Relaxed point defects in C6B25N25 (Imm2)

Each is one defect in a periodic cell, named by the atoms that it adds and removes. Nearby atoms may have rearranged, and its site needn't be the most stable one. Unless it was free, the lattice is the bulk crystal's, which may come from another functional.

One B vacancy (B49C12N50, charge +1), loosely relaxed in r2SCAN+rVV10:
111
Lattice="0 0 -8.6452 -8.7427 6.498 2.1613 8.7427 6.498 -2.1613" pbc="T T T"
B 3.769 3.27 -9.375
N 6.309 6.492 -9.359
B 3.77 9.709 -9.378
N 3.76 6.489 -9.341
C 7.543 6.509 -8.714
B -0.065 6.478 -8.621
B 2.475 6.488 -8.623
B 5.014 6.488 -8.621
N -1.225 3.228 -7.935
N 1.272 3.286 -7.934
N 3.773 3.283 -7.934
N 1.275 9.734 -7.935
N 3.773 9.716 -7.937
N -1.224 9.759 -7.934
C 0.049 0.06 -7.296
N -5.452 6.44 -7.261
C 7.543 6.492 -7.293
B -2.474 3.218 -7.217
B 0.026 3.257 -7.217
B 2.521 3.276 -7.217
N -2.717 6.465 -7.175
N -0.107 6.48 -7.176
N 2.455 6.494 -7.177
N 4.989 6.491 -7.177
B 0.027 9.745 -7.216
B 2.524 9.729 -7.217
B -2.474 9.764 -7.215
B -4.059 6.491 -6.47
B -1.4 6.477 -6.467
B 1.175 6.486 -6.464
B 3.716 6.492 -6.46
B 6.243 6.487 -6.479
N -2.472 3.208 -5.775
N 0.026 3.238 -5.774
N 2.523 3.274 -5.773
N 2.524 9.736 -5.776
N -2.471 9.783 -5.774
N 0.027 9.758 -5.774
B -3.722 3.216 -5.055
B -1.222 3.219 -5.055
B 1.275 3.257 -5.052
B 3.771 3.28 -5.052
B 1.276 9.739 -5.053
B 3.772 9.722 -5.055
B -3.723 9.781 -5.055
B -1.222 9.769 -5.055
N -1.343 6.482 -5.027
N 1.207 6.487 -5.019
N 3.761 6.491 -5.016
N 6.32 6.489 -5.019
N -3.899 6.555 -5.037
N -6.368 6.882 -4.921
C 0.017 12.965 -4.384
B -2.601 6.508 -4.322
B -0.063 6.483 -4.306
B 2.481 6.487 -4.301
B 5.031 6.487 -4.295
C 7.57 6.486 -4.349
C -7.491 6.61 -4.333
B -5.089 6.677 -4.263
N -3.721 3.216 -3.614
N -1.223 3.208 -3.613
N 1.275 3.251 -3.611
N 3.773 3.274 -3.611
N 1.275 9.729 -3.612
N 3.772 9.715 -3.614
N -3.721 9.781 -3.612
N -1.222 9.776 -3.612
B -2.472 3.215 -2.893
B 0.027 3.236 -2.89
B 2.523 3.269 -2.89
C -7.542 6.469 -2.919
N -2.559 6.507 -2.87
N -0.043 6.483 -2.859
N 2.495 6.487 -2.856
N 5.047 6.486 -2.856
C 7.686 6.484 -2.947
N -5.01 6.597 -2.852
B 0.028 9.74 -2.891
B 2.523 9.709 -2.893
B -2.473 9.771 -2.891
B -6.248 6.521 -2.198
B 6.323 6.485 -2.162
B -3.783 6.514 -2.127
B -1.302 6.483 -2.141
B 1.223 6.483 -2.139
B 3.761 6.486 -2.141
N -2.473 3.214 -1.452
N 0.025 3.246 -1.45
N 2.522 3.271 -1.45
N 0.025 9.73 -1.451
N 2.522 9.7 -1.453
N -2.473 9.764 -1.451
C -8.709 6.48 -0.769
N -6.3 6.472 -0.804
B -3.722 3.214 -0.732
B -1.223 3.23 -0.732
B 1.273 3.265 -0.729
N -3.839 6.449 -0.687
N -1.328 6.472 -0.69
N 1.211 6.486 -0.693
B -1.223 9.749 -0.731
B 1.275 9.719 -0.732
B -3.722 9.765 -0.73
C -7.438 6.471 -0.075
B -5.112 6.439 -0.008
B -2.596 6.458 0.032
N -3.723 3.209 0.709
N -3.723 9.764 0.712
C -7.175 6.471 1.324
C -8.499 6.494 2.091

One B vacancy (B49C12N50, charge -1), loosely relaxed in r2SCAN+rVV10:
111
Lattice="0 0 -8.6452 -8.7427 6.498 2.1613 8.7427 6.498 -2.1613" pbc="T T T"
B 3.74 3.203 -9.365
B 3.739 9.793 -9.366
N 3.784 6.498 -9.343
N 6.312 6.499 -9.331
C 7.55 6.498 -8.656
B 2.513 6.496 -8.64
B 5.039 6.497 -8.609
N -1.255 3.234 -7.923
N 1.243 3.214 -7.923
N 3.743 3.215 -7.925
N -1.254 9.76 -7.922
N 1.242 9.78 -7.923
N 3.742 9.781 -7.925
N -5.102 6.503 -7.301
B -0.004 3.214 -7.203
B 2.493 3.19 -7.207
B -2.503 3.253 -7.205
N -2.565 6.499 -7.227
N -0.021 6.498 -7.219
N 2.501 6.498 -7.196
N 5.004 6.498 -7.17
C 7.542 6.5 -7.233
B -2.503 9.742 -7.204
B -0.004 9.778 -7.202
B 2.492 9.806 -7.207
C -8.613 6.498 -6.508
B -3.892 6.501 -6.529
B -1.299 6.498 -6.516
B 1.235 6.496 -6.49
B 3.752 6.497 -6.463
B 6.265 6.497 -6.457
N -0.005 3.226 -5.762
N 2.493 3.208 -5.764
N -2.503 3.251 -5.763
N -2.503 9.744 -5.763
N -0.005 9.766 -5.76
N 2.492 9.786 -5.764
C -8.728 6.5 -5.069
N -3.823 6.498 -5.079
N -1.279 6.498 -5.073
B -1.253 3.227 -5.043
B 1.244 3.205 -5.043
B 3.74 3.217 -5.044
B -3.753 3.273 -5.045
N -6.379 6.498 -5.011
N 1.249 6.497 -5.046
N 3.779 6.498 -5.018
N 6.321 6.499 -4.997
B -3.753 9.724 -5.045
B -1.253 9.765 -5.042
B 1.244 9.788 -5.042
B 3.74 9.779 -5.045
B -5.099 6.498 -4.366
B -2.554 6.497 -4.371
C -7.505 6.498 -4.325
B -0.021 6.496 -4.341
B 2.509 6.496 -4.313
B 5.046 6.497 -4.286
C 7.578 6.499 -4.327
N -1.254 3.237 -3.6
N 1.244 3.224 -3.601
N 3.742 3.226 -3.602
N -3.752 3.264 -3.602
N -3.752 9.731 -3.602
N -1.254 9.757 -3.599
N 1.243 9.771 -3.6
N 3.742 9.771 -3.602
B -0.004 3.224 -2.88
B 2.492 3.22 -2.88
B -2.503 3.25 -2.882
C -7.528 6.499 -2.91
N -5.002 6.498 -2.91
N -2.513 6.497 -2.922
N -0.002 6.496 -2.896
N 2.518 6.497 -2.869
C 7.622 6.501 -2.919
B -2.503 9.745 -2.881
B -0.005 9.77 -2.879
B 2.492 9.776 -2.88
N 5.039 6.498 -2.849
C -8.719 6.499 -2.2
B -6.235 6.498 -2.186
B -3.757 6.497 -2.198
B -1.265 6.496 -2.189
B 1.251 6.496 -2.166
B 3.775 6.497 -2.141
B 6.306 6.498 -2.134
N -2.503 3.247 -1.44
N -0.005 3.233 -1.439
N 2.492 3.225 -1.441
N -2.503 9.748 -1.44
N -0.005 9.761 -1.438
N 2.492 9.772 -1.441
N -6.261 6.501 -0.758
N -3.759 6.499 -0.765
B -1.253 3.231 -0.719
B 1.245 3.208 -0.719
B -3.752 3.266 -0.72
C -8.698 6.5 -0.74
N -1.263 6.497 -0.742
N 1.257 6.497 -0.722
B -3.752 9.73 -0.719
B -1.252 9.763 -0.718
B 1.245 9.785 -0.718
C -7.425 6.499 -0.023
B -5.009 6.5 -0.023
B -2.528 6.498 -0.023
B -0.012 6.497 -0.018
N -3.753 3.265 0.721
N -3.752 9.731 0.721
C -7.399 6.502 1.394

One B vacancy (B49C12N50, charge -3), loosely relaxed in r2SCAN+rVV10:
111
Lattice="0 0 -8.6452 -8.7427 6.498 2.1613 8.7427 6.498 -2.1613" pbc="T T T"
N 3.768 6.516 -9.387
N 6.288 6.493 -9.389
B 3.762 9.974 -9.362
B 3.745 3.015 -9.336
B 2.506 6.526 -8.669
B 5.022 6.504 -8.658
C 7.535 6.499 -8.722
N 3.736 2.935 -7.916
N 1.252 3.216 -7.914
N -1.239 3.438 -7.913
N -1.247 9.704 -7.911
N 1.25 9.807 -7.913
N 3.747 9.954 -7.909
C 0.008 0.023 -7.304
N -2.337 5.648 -7.28
C 7.526 6.49 -7.309
B 2.514 3.096 -7.207
B -0.01 3.331 -7.205
B -2.487 4.028 -7.191
N -0.004 6.53 -7.223
N 2.495 6.546 -7.226
N 4.989 6.509 -7.222
N -5.007 6.649 -7.222
B -2.497 9.552 -7.176
B -0.001 9.74 -7.192
B 2.506 9.857 -7.197
B -1.28 6.247 -6.526
B 1.234 6.546 -6.509
B 3.741 6.512 -6.507
B 6.244 6.486 -6.52
B -6.194 6.604 -6.536
N 2.499 3.146 -5.75
N -2.482 9.407 -5.762
N 0 9.71 -5.752
N 2.497 9.79 -5.751
N 0.001 3.364 -5.75
N -2.496 3.579 -5.728
N -1.297 6.515 -5.077
N 1.24 6.515 -5.064
N 3.757 6.505 -5.064
N 6.276 6.483 -5.068
B 3.763 3.137 -5.036
B 1.248 3.239 -5.038
B -1.264 3.402 -5.034
B -3.729 3.463 -5.034
N -6.267 6.699 -5.034
B -3.75 8.956 -5.028
B -1.266 9.578 -5.046
B 1.244 9.753 -5.033
B 3.749 9.795 -5.028
N -3.755 7.337 -4.839
B -0.041 6.516 -4.359
C 7.523 6.474 -4.4
C -7.498 6.566 -4.398
C 0.001 12.977 -4.439
B 2.492 6.506 -4.346
B 5.013 6.49 -4.337
B -2.555 6.743 -4.32
B -4.979 6.826 -4.28
N 1.249 3.235 -3.589
N 3.749 3.205 -3.583
N -3.748 3.32 -3.586
N -1.252 3.281 -3.585
N -3.749 9.538 -3.58
N -1.254 9.609 -3.591
N 1.245 9.731 -3.59
N 3.744 9.776 -3.587
C -7.526 6.51 -2.979
C 7.524 6.488 -2.988
C -0.005 12.958 -2.981
B -0.003 3.236 -2.867
B 2.5 3.201 -2.864
B -2.497 3.316 -2.858
N -2.503 6.429 -2.886
N -4.99 6.466 -2.866
N -0.009 6.525 -2.908
N 2.494 6.511 -2.903
N 4.99 6.495 -2.898
B -2.521 9.627 -2.875
B -0.011 9.702 -2.873
B 2.496 9.785 -2.867
B -6.243 6.441 -2.177
B -1.262 6.461 -2.174
B 1.237 6.517 -2.189
B 3.742 6.505 -2.182
B 6.246 6.497 -2.194
B -3.739 6.418 -2.131
N 0.001 3.233 -1.429
N 2.499 3.179 -1.428
N -2.499 3.342 -1.419
N -2.5 9.714 -1.425
N -0.002 9.736 -1.429
N 2.497 9.817 -1.428
B 1.25 3.196 -0.707
B -1.244 3.323 -0.683
B -3.749 3.397 -0.682
N -3.747 6.306 -0.703
N -6.295 6.405 -0.735
N -1.25 6.445 -0.735
N 1.256 6.521 -0.744
B -3.746 9.66 -0.694
B -1.254 9.726 -0.706
B 1.25 9.8 -0.711
C 0.001 0 -0.118
C -7.521 6.446 -0.07
B -2.483 6.153 0.024
B -0.004 6.486 -0.019
B -5.013 6.443 0.068
N -3.756 3.557 0.73
N -3.744 9.578 0.737
C -7.527 6.479 1.35

One B vacancy (B49C12N50, charge -2, atomic moments summing to 0.7 μB), loosely relaxed in r2SCAN+rVV10:
111
Lattice="0 0 -8.6452 -8.7427 6.498 2.1613 8.7427 6.498 -2.1613" pbc="T T T"
B 3.736 3.135 -9.364
N 3.777 6.496 -9.359
N 6.294 6.497 -9.353
B 3.736 9.861 -9.364
C 7.546 6.497 -8.685
B 2.518 6.495 -8.646
B 5.032 6.494 -8.629
N -1.259 3.213 -7.924
N 1.239 3.154 -7.923
N 3.739 3.164 -7.923
N -1.258 9.781 -7.923
N 1.238 9.84 -7.922
N 3.738 9.833 -7.923
C 7.528 6.499 -7.264
B 2.488 3.123 -7.206
B -0.008 3.169 -7.204
B -2.507 3.262 -7.205
N -4.982 6.505 -7.248
N -2.483 6.498 -7.21
N 0.013 6.497 -7.207
N 2.51 6.496 -7.204
N 4.998 6.496 -7.192
B -2.507 9.733 -7.205
B -0.008 9.823 -7.203
B 2.488 9.873 -7.206
B -3.809 6.5 -6.521
B -1.252 6.497 -6.492
B 1.257 6.496 -6.488
B 3.756 6.495 -6.479
B 6.258 6.496 -6.485
N -0.01 3.192 -5.762
N 2.489 3.16 -5.762
N -2.508 3.26 -5.763
N -2.508 9.736 -5.763
N -0.009 9.801 -5.761
N 2.488 9.836 -5.762
C -8.731 6.5 -5.088
B -1.258 3.212 -5.044
B 1.239 3.158 -5.042
B 3.736 3.177 -5.043
B -3.758 3.307 -5.045
N -6.331 6.498 -4.982
N -3.78 6.499 -5.048
N -1.249 6.497 -5.047
N 1.265 6.497 -5.044
N 3.777 6.496 -5.037
N 6.29 6.498 -5.03
B -3.758 9.69 -5.045
B -1.258 9.782 -5.043
B 1.239 9.836 -5.042
B 3.736 9.82 -5.043
C 7.538 6.499 -4.352
C -7.482 6.499 -4.337
B -5.074 6.498 -4.33
B -2.533 6.497 -4.346
B 0.001 6.496 -4.332
B 2.518 6.495 -4.324
B 5.034 6.495 -4.305
N -1.259 3.222 -3.601
N 1.24 3.183 -3.599
N 3.739 3.191 -3.601
N -3.757 3.287 -3.601
N -3.756 9.709 -3.601
N -1.258 9.772 -3.6
N 1.24 9.812 -3.599
N 3.738 9.805 -3.601
C 0.002 0.004 -2.937
B -0.009 3.186 -2.88
B 2.489 3.166 -2.878
B -2.507 3.253 -2.883
C -7.531 6.501 -2.911
N -4.986 6.5 -2.869
N -2.484 6.497 -2.897
N 0.014 6.497 -2.888
N 2.513 6.496 -2.882
N 5.007 6.496 -2.867
C 7.551 6.5 -2.944
B -2.507 9.743 -2.882
B -0.009 9.808 -2.879
B 2.488 9.83 -2.878
C -8.739 6.499 -2.225
B -6.236 6.5 -2.153
B -3.737 6.498 -2.172
B -1.244 6.497 -2.172
B 1.26 6.495 -2.165
B 3.76 6.495 -2.155
B 6.267 6.496 -2.157
N -2.508 3.248 -1.441
N -0.009 3.193 -1.44
N 2.489 3.164 -1.44
N -2.507 9.747 -1.441
N -0.009 9.8 -1.439
N 2.488 9.832 -1.44
B 1.241 3.141 -0.718
B -1.257 3.206 -0.72
B -3.756 3.292 -0.718
N -6.262 6.503 -0.72
N -3.729 6.499 -0.746
N -1.233 6.498 -0.729
N 1.267 6.497 -0.724
B -3.755 9.704 -0.718
B -1.256 9.787 -0.719
B 1.241 9.852 -0.717
C -7.49 6.502 -0.049
B -4.984 6.502 0.038
B -2.499 6.498 -0.004
B 0.01 6.497 -0.004
N -3.756 3.294 0.721
N -3.755 9.702 0.721
C -7.538 6.504 1.341
C -8.7 6.501 2.1

One C vacancy (B50C11N50, charge +2), loosely relaxed in r2SCAN+rVV10:
111
Lattice="0 0 -8.6452 -8.7427 6.498 2.1613 8.7427 6.498 -2.1613" pbc="T T T"
B 3.75 3.25 -9.369
B 3.75 9.744 -9.369
N 3.782 6.497 -9.34
N 6.316 6.495 -9.343
C 7.517 6.494 -8.712
B -0.002 6.497 -8.632
B 2.508 6.497 -8.625
B 5.013 6.494 -8.607
N -1.246 3.243 -7.927
N 1.253 3.244 -7.926
N 3.75 3.24 -7.927
N -1.246 9.748 -7.926
N 1.252 9.755 -7.927
N 3.75 9.755 -7.927
C 7.591 6.494 -7.282
B -2.494 3.25 -7.208
B 0.003 3.254 -7.207
B 2.5 3.251 -7.208
N -5.007 6.5 -7.203
N -2.512 6.498 -7.196
N -0.002 6.498 -7.19
N 2.511 6.499 -7.184
N 5.023 6.496 -7.177
B -2.494 9.74 -7.208
B 0.002 9.739 -7.206
B 2.5 9.747 -7.208
B -6.243 6.5 -6.525
B -3.746 6.498 -6.485
B -1.251 6.498 -6.474
B 1.25 6.498 -6.466
B 3.75 6.497 -6.458
B 6.257 6.493 -6.469
C 8.705 6.494 -6.526
N -2.495 3.243 -5.766
N 2.5 3.233 -5.766
N 0.003 3.253 -5.766
N -2.495 9.746 -5.766
N 0.002 9.741 -5.765
N 2.5 9.766 -5.766
C -8.735 6.499 -5.114
B -3.743 3.249 -5.046
B 1.25 3.249 -5.046
B 3.75 3.247 -5.045
B -1.245 3.253 -5.045
N -6.315 6.502 -5.027
N -3.787 6.499 -5.036
N -1.269 6.498 -5.031
N 1.251 6.499 -5.024
N 3.776 6.5 -5.019
N 6.306 6.498 -5.025
B -3.743 9.743 -5.046
B -1.245 9.738 -5.044
B 3.75 9.748 -5.046
B 1.25 9.75 -5.046
C -7.511 6.501 -4.47
C 7.515 6.498 -4.372
B -5.009 6.499 -4.324
B -2.513 6.497 -4.312
B -0.008 6.498 -4.308
B 2.502 6.499 -4.304
B 5.011 6.498 -4.292
N -1.246 3.244 -3.604
N 1.253 3.231 -3.604
N 3.751 3.241 -3.605
N -3.744 3.25 -3.605
N -3.744 9.742 -3.604
N -1.246 9.748 -3.603
N 1.252 9.773 -3.605
N 3.75 9.754 -3.605
C 7.536 6.499 -2.954
B 0.003 3.248 -2.883
B 2.501 3.248 -2.884
B -2.494 3.25 -2.884
N -5.07 6.497 -2.889
N -2.533 6.496 -2.872
N -0.011 6.499 -2.867
N 2.502 6.501 -2.862
N 5.002 6.499 -2.855
B -2.494 9.741 -2.884
B 0.002 9.748 -2.882
B 2.501 9.75 -2.884
B 6.245 6.496 -2.172
B -6.23 6.498 -2.134
B -3.766 6.496 -2.15
B -1.262 6.497 -2.149
B 1.243 6.499 -2.143
B 3.74 6.498 -2.138
N -2.495 3.243 -1.444
N 2.502 3.244 -1.443
N 0.004 3.251 -1.443
N -2.494 9.748 -1.443
N 0.004 9.745 -1.443
N 2.501 9.754 -1.444
C -8.725 6.5 -0.794
B -3.742 3.246 -0.724
B -1.244 3.248 -0.724
B 1.251 3.251 -0.723
N -6.327 6.5 -0.73
N -3.787 6.497 -0.718
N -1.265 6.497 -0.709
N 1.257 6.499 -0.702
B -3.742 9.746 -0.724
B -1.245 9.744 -0.723
B 1.251 9.746 -0.723
C 0.003 0.001 -0.104
C -7.532 6.499 -0.038
B -5.017 6.499 0.002
B -2.51 6.496 0.007
N -3.744 3.242 0.718
N -3.743 9.749 0.718
C -7.528 6.502 1.357

One C vacancy (B50C11N50, charge -2), loosely relaxed in r2SCAN+rVV10:
111
Lattice="0 0 -8.6452 -8.7427 6.498 2.1613 8.7427 6.498 -2.1613" pbc="T T T"
B 3.739 3.193 -9.355
B 3.739 9.804 -9.355
N 3.803 6.496 -9.335
N 6.343 6.498 -9.3
B 2.536 6.495 -8.636
B 5.078 6.495 -8.596
C 7.618 6.498 -8.621
N -1.256 3.215 -7.911
N 1.243 3.185 -7.911
N 3.741 3.204 -7.913
N -1.255 9.779 -7.91
N 1.243 9.808 -7.91
N 3.741 9.793 -7.913
N -4.974 6.498 -7.253
N -2.482 6.499 -7.257
B -2.503 3.239 -7.193
B -0.006 3.178 -7.189
B 2.491 3.176 -7.19
N 0.024 6.498 -7.223
N 2.538 6.496 -7.192
N 5.059 6.497 -7.156
C 7.658 6.501 -7.212
B -2.503 9.757 -7.192
B -0.005 9.813 -7.188
B 2.49 9.819 -7.19
B -6.206 6.497 -6.523
B -3.734 6.499 -6.539
B -1.24 6.499 -6.519
B 1.275 6.496 -6.488
B 3.798 6.495 -6.46
B 6.34 6.495 -6.447
N -2.505 3.237 -5.752
N -0.007 3.194 -5.75
N 2.492 3.18 -5.752
N -2.504 9.758 -5.751
N 2.492 9.813 -5.752
N -0.006 9.797 -5.749
N -6.212 6.501 -5.112
N -3.729 6.502 -5.102
N -1.233 6.5 -5.072
B 1.242 3.145 -5.03
B -1.253 3.195 -5.032
B 3.739 3.171 -5.032
B -3.753 3.275 -5.031
C -8.65 6.5 -5.04
N 1.284 6.497 -5.044
N 3.799 6.496 -5.016
N 6.319 6.496 -4.991
B -3.753 9.721 -5.031
B -1.253 9.798 -5.03
B 1.242 9.845 -5.029
B 3.739 9.825 -5.032
B -4.983 6.501 -4.357
B -2.503 6.501 -4.361
C -7.375 6.498 -4.344
B 0.015 6.498 -4.344
B 2.536 6.494 -4.309
B 5.057 6.494 -4.274
C 7.562 6.496 -4.307
N -1.256 3.207 -3.589
N 1.243 3.172 -3.588
N 3.743 3.187 -3.59
N -3.753 3.276 -3.59
N -3.752 9.72 -3.59
N -1.255 9.785 -3.588
N 1.242 9.819 -3.587
N 3.742 9.811 -3.59
N -5.111 6.504 -2.973
B -2.503 3.245 -2.871
B -0.005 3.172 -2.869
B 2.491 3.151 -2.872
N -2.541 6.502 -2.92
N -0.001 6.499 -2.899
N 2.52 6.495 -2.864
C 7.562 6.497 -2.888
B -2.503 9.75 -2.87
B -0.005 9.82 -2.868
B 2.491 9.846 -2.872
B -7.198 6.503 -2.819
N 5.028 6.495 -2.833
B -3.884 6.501 -2.235
B -1.284 6.5 -2.201
B 1.253 6.496 -2.167
C -8.584 6.501 -2.144
B 3.777 6.494 -2.134
B 6.292 6.495 -2.107
N -2.504 3.247 -1.429
N -0.006 3.196 -1.427
N 2.492 3.177 -1.429
N -2.503 9.748 -1.428
N -0.006 9.797 -1.426
N 2.491 9.82 -1.429
N -3.803 6.499 -0.777
N -1.258 6.5 -0.757
B -1.254 3.203 -0.708
B 1.242 3.165 -0.707
B -3.754 3.286 -0.711
C -8.727 6.497 -0.717
N -6.366 6.497 -0.711
N 1.271 6.497 -0.722
B -3.753 9.711 -0.71
B -1.253 9.79 -0.707
B 1.242 9.829 -0.706
B -5.088 6.497 -0.064
B -2.54 6.499 -0.062
C -7.498 6.497 0.01
B -0.001 6.498 -0.024
N -3.753 3.276 0.732
N -3.753 9.722 0.733
C -7.51 6.497 1.416
C -8.699 6.497 2.146

One C vacancy (B50C11N50, charge -4), loosely relaxed in r2SCAN+rVV10:
111
Lattice="0 0 -8.6452 -8.7427 6.498 2.1613 8.7427 6.498 -2.1613" pbc="T T T"
B 3.743 3.325 -9.363
N 3.736 6.47 -9.412
N 6.223 6.604 -9.446
B 3.742 9.741 -9.362
B 2.508 6.464 -8.685
B 5.07 6.494 -8.725
N -1.274 3.242 -7.932
N 1.257 3.251 -7.929
N 3.75 3.323 -7.923
N 3.743 9.739 -7.919
N -1.248 9.845 -7.915
N 1.247 9.811 -7.915
C 0.05 1.066 -7.405
N 5.132 6.421 -7.251
B -0.018 2.692 -7.239
B -2.491 3.195 -7.214
B 2.477 3.251 -7.213
C 8.029 6.338 -7.193
N -2.523 6.474 -7.172
N -0.002 6.48 -7.209
N 2.541 6.462 -7.237
B 2.497 9.79 -7.196
B -2.499 9.879 -7.196
B -0.001 9.867 -7.188
N -5.006 6.552 -7.136
B 3.863 6.428 -6.552
B 6.543 6.396 -6.618
B 1.279 6.449 -6.513
B -1.26 6.454 -6.476
B -3.774 6.485 -6.422
B -6.244 6.692 -6.407
C -0.09 0.154 -6.25
N -0.005 3.071 -5.75
N -2.504 3.16 -5.762
N 2.499 3.183 -5.762
N 0.002 9.836 -5.753
N 2.493 9.782 -5.757
N -2.499 9.854 -5.758
N 1.252 6.443 -5.067
N 3.798 6.417 -5.104
N 6.384 6.366 -5.114
B -1.234 3.101 -5.047
B 1.226 3.094 -5.048
B -3.738 3.194 -5.046
B 3.735 3.219 -5.048
N -3.814 6.434 -4.976
N -1.282 6.442 -5.029
N -6.288 6.644 -4.981
B 3.742 9.75 -5.041
B -3.748 9.826 -5.042
B 1.244 9.827 -5.026
B -1.246 9.904 -5.036
C -7.575 6.918 -4.498
B 2.532 6.431 -4.372
B 5.086 6.421 -4.401
C 7.588 6.446 -4.356
B -2.555 6.423 -4.291
B -0.014 6.439 -4.334
B -5.104 6.451 -4.222
N -3.754 3.216 -3.6
N -1.254 3.198 -3.593
N 1.247 3.194 -3.592
N 3.749 3.226 -3.599
N 1.242 9.665 -3.585
N 3.736 9.736 -3.598
N -3.747 9.77 -3.598
N -1.25 9.791 -3.59
N 4.986 6.472 -2.966
C 7.522 6.737 -2.984
B -2.498 3.226 -2.88
B -0.002 3.2 -2.867
B 2.49 3.235 -2.88
N -0.049 6.45 -2.888
N 2.48 6.442 -2.924
B 2.487 9.716 -2.876
B -2.498 9.792 -2.877
B -0.003 9.752 -2.871
N -5.219 6.335 -2.792
N -2.599 6.418 -2.848
C 0.122 12.805 -2.803
B -1.321 6.443 -2.154
B 1.227 6.453 -2.19
B 3.755 6.458 -2.214
B 6.222 6.63 -2.177
B -3.915 6.386 -2.125
C -8.252 6.195 -1.999
B -6.645 6.321 -2.032
N -2.514 3.296 -1.444
N -0.005 3.281 -1.434
N 2.502 3.31 -1.443
N -0.005 9.735 -1.426
N 2.489 9.726 -1.431
N -2.498 9.774 -1.432
B -3.754 3.263 -0.717
B -1.261 3.26 -0.701
B 1.249 3.271 -0.7
N -3.814 6.43 -0.679
N -1.293 6.468 -0.709
N 1.227 6.476 -0.743
B -3.751 9.781 -0.716
B -1.25 9.809 -0.708
B 1.243 9.771 -0.709
N -6.316 6.375 -0.58
C -0.045 0.465 -0.098
B -2.55 6.457 0.022
B -0.021 6.465 -0.008
B -5.056 6.458 0.071
C -7.485 6.439 0.156
N -3.764 3.271 0.723
N -3.746 9.817 0.724
C -7.533 6.751 1.486

One C vacancy (B50C11N50, charge +1, atomic moments summing to 0.7 μB), loosely relaxed in r2SCAN+rVV10:
111
Lattice="0 0 -8.6452 -8.7427 6.498 2.1613 8.7427 6.498 -2.1613" pbc="T T T"
B 3.75 3.253 -9.37
B 3.75 9.743 -9.37
N 3.794 6.496 -9.329
N 6.349 6.498 -9.309
C 7.585 6.504 -8.677
B -0.013 6.496 -8.629
B 2.517 6.496 -8.619
B 5.047 6.492 -8.594
N 3.751 3.249 -7.928
N -1.245 3.252 -7.928
N 1.253 3.261 -7.929
N -1.245 9.743 -7.927
N 1.252 9.745 -7.929
N 3.75 9.75 -7.928
C 0.016 0.03 -7.325
B -2.492 3.252 -7.208
B 0.004 3.262 -7.208
B 2.501 3.262 -7.209
N -4.998 6.497 -7.228
N -2.519 6.496 -7.198
N -0.001 6.498 -7.185
N 2.527 6.499 -7.176
N 5.065 6.494 -7.165
C 7.71 6.487 -7.241
B -2.492 9.74 -7.207
B 0.004 9.737 -7.207
B 2.5 9.742 -7.21
B -6.233 6.508 -6.555
B -3.761 6.498 -6.483
B -1.259 6.497 -6.473
B 1.259 6.497 -6.461
B 3.785 6.496 -6.456
B 6.341 6.487 -6.474
N -2.494 3.249 -5.766
N 0.005 3.268 -5.767
N 2.501 3.251 -5.768
N -2.494 9.741 -5.766
N 0.004 9.727 -5.766
N 2.501 9.75 -5.768
N -6.285 6.535 -5.104
B -3.743 3.248 -5.047
B -1.243 3.253 -5.046
B 1.251 3.259 -5.047
B 3.75 3.251 -5.046
N -3.81 6.501 -5.028
N -1.277 6.496 -5.026
N 1.255 6.499 -5.017
N 3.784 6.498 -5.013
N 6.312 6.492 -5.026
B -3.742 9.745 -5.046
B -1.244 9.736 -5.045
B 1.251 9.738 -5.047
B 3.75 9.743 -5.047
C -7.487 6.563 -4.568
C 7.522 6.493 -4.366
B -5.054 6.509 -4.31
B -2.538 6.495 -4.315
B -0.014 6.496 -4.305
B 2.512 6.498 -4.294
B 5.027 6.495 -4.283
N -3.744 3.247 -3.605
N -1.246 3.25 -3.605
N 1.254 3.247 -3.606
N 3.752 3.248 -3.605
N -3.744 9.742 -3.605
N -1.246 9.738 -3.604
N 3.751 9.743 -3.606
N 1.253 9.751 -3.605
C 7.525 6.5 -2.958
B -2.493 3.249 -2.885
B 0.004 3.25 -2.885
B 2.502 3.253 -2.885
N -5.197 6.486 -2.876
N -2.586 6.492 -2.876
N -0.034 6.497 -2.862
B -2.494 9.739 -2.884
B 0.003 9.742 -2.884
B 2.502 9.742 -2.886
N 2.499 6.5 -2.849
N 5.014 6.499 -2.84
C -8.554 6.477 -2.17
B -3.862 6.487 -2.167
B -1.304 6.494 -2.154
B -6.489 6.478 -2.145
B 1.231 6.497 -2.14
B 3.751 6.497 -2.129
B 6.264 6.499 -2.141
N -2.495 3.244 -1.444
N 0.003 3.258 -1.444
N 2.502 3.253 -1.444
N -2.494 9.745 -1.444
N 0.003 9.737 -1.444
N 2.502 9.745 -1.445
C -8.726 6.49 -0.767
B -3.742 3.243 -0.724
B -1.244 3.248 -0.725
B 1.251 3.255 -0.725
N -6.343 6.49 -0.717
N -3.809 6.489 -0.735
N -1.281 6.494 -0.712
N 1.251 6.498 -0.696
B -3.742 9.747 -0.723
B -1.244 9.744 -0.724
B 1.251 9.743 -0.725
C -0.007 0.009 -0.117
C -7.534 6.493 -0.011
B -5.041 6.491 -0.017
B -2.534 6.493 -0.001
N -3.742 3.242 0.718
N -3.742 9.75 0.719
C -7.529 6.507 1.362
